Relaxed surfaces of FeCu2S3 (Imm2)

Miller indices refer to the conventional cell with roughly a = 11.1 Å, b = 3.7 Å, c = 5.2 Å. A slab's termination, or an adsorbate's site, needn't be the most stable one. Unless it was free, the lattice is the bulk crystal's, which may come from another functional.

A (010) slab with CO2H added as an adsorbate (1 C, 20 Cu, 10 Fe, 1 H, 2 O and 30 S atoms, net moment 0.8 μB), relaxed in r2SCAN with the first 36 atoms held:
64
Lattice="10.5787 0 0 0 11.0273 0 0 0 21.4714" pbc="T T F"
S 3.97 0 5.736
S 9.259 0 5.736
S 3.891 3.732 5.683
S 9.181 3.732 5.683
S 3.891 7.296 5.683
S 9.181 7.296 5.683
Cu 2.989 1.856 6.353
Cu 8.279 1.856 6.353
Cu 2.989 9.171 6.353
Cu 8.279 9.171 6.353
Fe 3.294 5.514 6.788
Fe 8.583 5.514 6.788
Fe 5.213 0 7.603
Fe 10.503 0 7.603
Cu 5.158 3.659 7.553
Cu 10.447 3.659 7.553
Cu 5.158 7.368 7.553
Cu 10.447 7.368 7.553
S 1.223 1.849 7.664
S 6.512 1.849 7.664
S 1.256 5.514 7.681
S 6.545 5.514 7.681
S 1.223 9.178 7.664
S 6.512 9.178 7.664
S 3.946 0 9.493
S 9.236 0 9.493
Cu 2.589 1.876 9.484
Cu 7.878 1.876 9.484
S 3.923 3.725 9.499
S 9.212 3.725 9.499
Fe 2.573 5.514 9.497
Fe 7.862 5.514 9.497
S 3.923 7.302 9.499
S 9.212 7.302 9.499
Cu 2.589 9.151 9.484
Cu 7.878 9.151 9.484
S 6.515 1.848 11.298
S 1.22 1.852 11.29
S 1.281 5.514 11.302
S 1.218 9.177 11.288
S 6.516 9.182 11.299
Fe 5.211 0.002 11.407
Fe 10.501 0.001 11.41
Cu 10.467 3.678 11.413
S 6.631 5.515 11.36
Cu 10.465 7.35 11.413
Cu 5.198 3.674 11.46
Cu 5.198 7.357 11.461
Fe 3.368 5.515 12.157
Cu 2.981 1.939 12.611
Cu 8.275 1.911 12.625
Cu 2.978 9.101 12.61
Cu 8.274 9.105 12.626
Fe 8.239 5.519 13.001
S 3.873 0.005 13.154
S 9.214 11.023 13.193
S 3.937 3.755 13.327
S 3.927 7.281 13.322
S 9.338 3.685 13.361
S 9.351 7.344 13.37
C 7.596 5.526 14.883
O 6.406 5.567 14.895
H 9.305 5.447 15.647
O 8.383 5.491 15.94

A (010) slab with CO2H added as an adsorbate (1 C, 20 Cu, 10 Fe, 1 H, 2 O and 30 S atoms, net moment 0.3 μB), relaxed in r2SCAN with the first 36 atoms held:
64
Lattice="10.5787 0 0 0 11.0273 0 0 0 21.4714" pbc="T T F"
S 3.97 0 5.736
S 9.259 0 5.736
S 3.891 3.732 5.683
S 9.181 3.732 5.683
S 3.891 7.296 5.683
S 9.181 7.296 5.683
Cu 2.989 1.856 6.353
Cu 8.279 1.856 6.353
Cu 2.989 9.171 6.353
Cu 8.279 9.171 6.353
Fe 3.294 5.514 6.788
Fe 8.583 5.514 6.788
Fe 5.213 0 7.603
Fe 10.503 0 7.603
Cu 5.158 3.659 7.553
Cu 10.447 3.659 7.553
Cu 5.158 7.368 7.553
Cu 10.447 7.368 7.553
S 1.223 1.849 7.664
S 6.512 1.849 7.664
S 1.256 5.514 7.681
S 6.545 5.514 7.681
S 1.223 9.178 7.664
S 6.512 9.178 7.664
S 3.946 0 9.493
S 9.236 0 9.493
Cu 2.589 1.876 9.484
Cu 7.878 1.876 9.484
S 3.923 3.725 9.499
S 9.212 3.725 9.499
Fe 2.573 5.514 9.497
Fe 7.862 5.514 9.497
S 3.923 7.302 9.499
S 9.212 7.302 9.499
Cu 2.589 9.151 9.484
Cu 7.878 9.151 9.484
S 1.247 1.852 11.309
S 6.536 1.874 11.317
Cu 10.507 3.681 11.344
S 1.295 5.532 11.336
S 6.599 5.537 11.319
S 1.267 9.214 11.302
S 6.531 9.196 11.313
Fe 5.231 0.025 11.407
Fe 10.505 0.014 11.415
Cu 10.511 7.428 11.426
Cu 5.182 3.673 11.458
Cu 5.175 7.395 11.454
Fe 8.715 5.661 12.031
Fe 3.384 5.534 12.193
Cu 8.31 1.737 12.613
Cu 8.292 9.131 12.638
Cu 2.958 1.969 12.704
Cu 3.009 9.105 12.651
S 3.889 0.029 13.151
S 9.124 3.725 13.227
S 9.292 7.31 13.345
S 9.328 10.967 13.276
S 3.978 3.778 13.356
S 3.979 7.292 13.359
C 10.553 3.741 14.435
H 10.358 5.654 14.476
O 0.483 2.715 14.754
O 0.326 4.935 14.864

A (010) slab with CO2H added as an adsorbate (1 C, 20 Cu, 10 Fe, 1 H, 2 O and 30 S atoms), relaxed in r2SCAN with the first 36 atoms held:
64
Lattice="10.5787 0 0 0 11.0273 0 0 0 21.4714" pbc="T T F"
S 3.97 0 5.736
S 9.259 0 5.736
S 3.891 3.732 5.683
S 9.181 3.732 5.683
S 3.891 7.296 5.683
S 9.181 7.296 5.683
Cu 2.989 1.856 6.353
Cu 8.279 1.856 6.353
Cu 2.989 9.171 6.353
Cu 8.279 9.171 6.353
Fe 3.294 5.514 6.788
Fe 8.583 5.514 6.788
Fe 5.213 0 7.603
Fe 10.503 0 7.603
Cu 5.158 3.659 7.553
Cu 10.447 3.659 7.553
Cu 5.158 7.368 7.553
Cu 10.447 7.368 7.553
S 1.223 1.849 7.664
S 6.512 1.849 7.664
S 1.256 5.514 7.681
S 6.545 5.514 7.681
S 1.223 9.178 7.664
S 6.512 9.178 7.664
S 3.946 0 9.493
S 9.236 0 9.493
Cu 2.589 1.876 9.484
Cu 7.878 1.876 9.484
S 3.923 3.725 9.499
S 9.212 3.725 9.499
Fe 2.573 5.514 9.497
Fe 7.862 5.514 9.497
S 3.923 7.302 9.499
S 9.212 7.302 9.499
Cu 2.589 9.151 9.484
Cu 7.878 9.151 9.484
S 1.247 1.874 11.305
S 6.532 1.883 11.319
Cu 10.52 3.72 11.325
S 6.596 5.535 11.321
S 1.284 5.561 11.339
S 1.267 9.22 11.296
S 6.495 9.17 11.285
Fe 5.237 0.023 11.407
Fe 10.529 0.028 11.407
Cu 10.503 7.433 11.448
Cu 5.174 3.684 11.473
Cu 5.163 7.366 11.462
Fe 8.677 5.727 12.113
Fe 3.38 5.545 12.179
Cu 8.279 1.552 12.626
Cu 3.007 9.099 12.649
Cu 8.237 9.471 12.593
Cu 2.991 1.952 12.659
S 3.903 0.017 13.159
S 9.071 3.662 13.174
S 9.143 7.514 13.248
S 3.941 3.783 13.361
S 3.97 7.288 13.373
S 9.541 11.006 13.405
C 10.419 3.625 14.396
O 0.304 4.857 14.613
O 0.23 2.619 14.905
H 1.048 4.778 15.233

A (010) slab with CO2H added as an adsorbate (1 C, 20 Cu, 10 Fe, 1 H, 2 O and 30 S atoms, net moment 0.7 μB), relaxed in r2SCAN with the first 36 atoms held:
64
Lattice="10.5787 0 0 0 11.0273 0 0 0 21.4714" pbc="T T F"
S 3.97 0 5.736
S 9.259 0 5.736
S 3.891 3.732 5.683
S 9.181 3.732 5.683
S 3.891 7.296 5.683
S 9.181 7.296 5.683
Cu 2.989 1.856 6.353
Cu 8.279 1.856 6.353
Cu 2.989 9.171 6.353
Cu 8.279 9.171 6.353
Fe 3.294 5.514 6.788
Fe 8.583 5.514 6.788
Fe 5.213 0 7.603
Fe 10.503 0 7.603
Cu 5.158 3.659 7.553
Cu 10.447 3.659 7.553
Cu 5.158 7.368 7.553
Cu 10.447 7.368 7.553
S 1.223 1.849 7.664
S 6.512 1.849 7.664
S 1.256 5.514 7.681
S 6.545 5.514 7.681
S 1.223 9.178 7.664
S 6.512 9.178 7.664
S 3.946 0 9.493
S 9.236 0 9.493
Cu 2.589 1.876 9.484
Cu 7.878 1.876 9.484
S 3.923 3.725 9.499
S 9.212 3.725 9.499
Fe 2.573 5.514 9.497
Fe 7.862 5.514 9.497
S 3.923 7.302 9.499
S 9.212 7.302 9.499
Cu 2.589 9.151 9.484
Cu 7.878 9.151 9.484
S 1.225 1.838 11.306
S 6.535 1.849 11.298
S 1.291 5.453 11.304
Cu 0.028 7.342 11.292
S 1.241 9.22 11.293
S 6.557 9.176 11.326
Fe 10.483 0.002 11.413
Cu 10.442 3.638 11.442
Cu 5.213 3.659 11.442
S 6.599 5.541 11.351
Fe 5.236 11.01 11.399
Cu 5.175 7.399 11.457
Fe 3.399 5.483 12.132
Cu 3.001 1.952 12.607
Cu 3.004 9.141 12.609
Cu 8.274 1.847 12.678
Cu 7.941 9.004 13.145
S 9.121 10.907 13.135
S 3.921 0.029 13.164
Fe 8.02 5.674 13.165
S 9.443 7.34 13.161
S 3.988 3.752 13.339
S 9.139 3.766 13.254
S 3.868 7.271 13.302
O 6.898 6.132 14.64
O 6.806 8.393 14.65
C 6.532 7.266 15.095
H 5.904 7.217 15.994

A (010) slab (20 Cu, 10 Fe and 30 S atoms), relaxed in r2SCAN with the first 36 atoms held:
60
Lattice="10.5787 0 0 0 11.0273 0 0 0 21.4714" pbc="T T F"
S 3.97 0 5.736
S 9.259 0 5.736
S 3.891 3.732 5.683
S 9.181 3.732 5.683
S 3.891 7.296 5.683
S 9.181 7.296 5.683
Cu 2.989 1.856 6.353
Cu 8.279 1.856 6.353
Cu 2.989 9.171 6.353
Cu 8.279 9.171 6.353
Fe 3.294 5.514 6.788
Fe 8.583 5.514 6.788
Fe 5.213 0 7.603
Fe 10.503 0 7.603
Cu 5.158 3.659 7.553
Cu 10.447 3.659 7.553
Cu 5.158 7.368 7.553
Cu 10.447 7.368 7.553
S 1.223 1.849 7.664
S 6.512 1.849 7.664
S 1.256 5.514 7.681
S 6.545 5.514 7.681
S 1.223 9.178 7.664
S 6.512 9.178 7.664
S 3.946 0 9.493
S 9.236 0 9.493
Cu 2.589 1.876 9.484
Cu 7.878 1.876 9.484
S 3.923 3.725 9.499
S 9.212 3.725 9.499
Fe 2.573 5.514 9.497
Fe 7.862 5.514 9.497
S 3.923 7.302 9.499
S 9.212 7.302 9.499
Cu 2.589 9.151 9.484
Cu 7.878 9.151 9.484
S 6.524 1.85 11.301
S 1.235 1.853 11.301
S 1.285 5.515 11.304
S 6.577 5.515 11.306
S 1.234 9.179 11.3
S 6.524 9.178 11.301
Fe 5.216 0 11.408
Fe 10.508 0.003 11.406
Cu 5.173 3.647 11.452
Cu 10.462 3.651 11.452
Cu 5.171 7.382 11.453
Cu 10.461 7.38 11.452
Fe 3.358 5.514 12.186
Fe 8.649 5.52 12.19
Cu 2.998 1.947 12.628
Cu 8.284 1.942 12.633
Cu 2.994 9.084 12.63
Cu 8.28 9.085 12.64
S 3.88 0.001 13.154
S 9.175 0 13.155
S 3.966 3.76 13.349
S 9.25 3.76 13.345
S 3.962 7.269 13.348
S 9.258 7.273 13.351
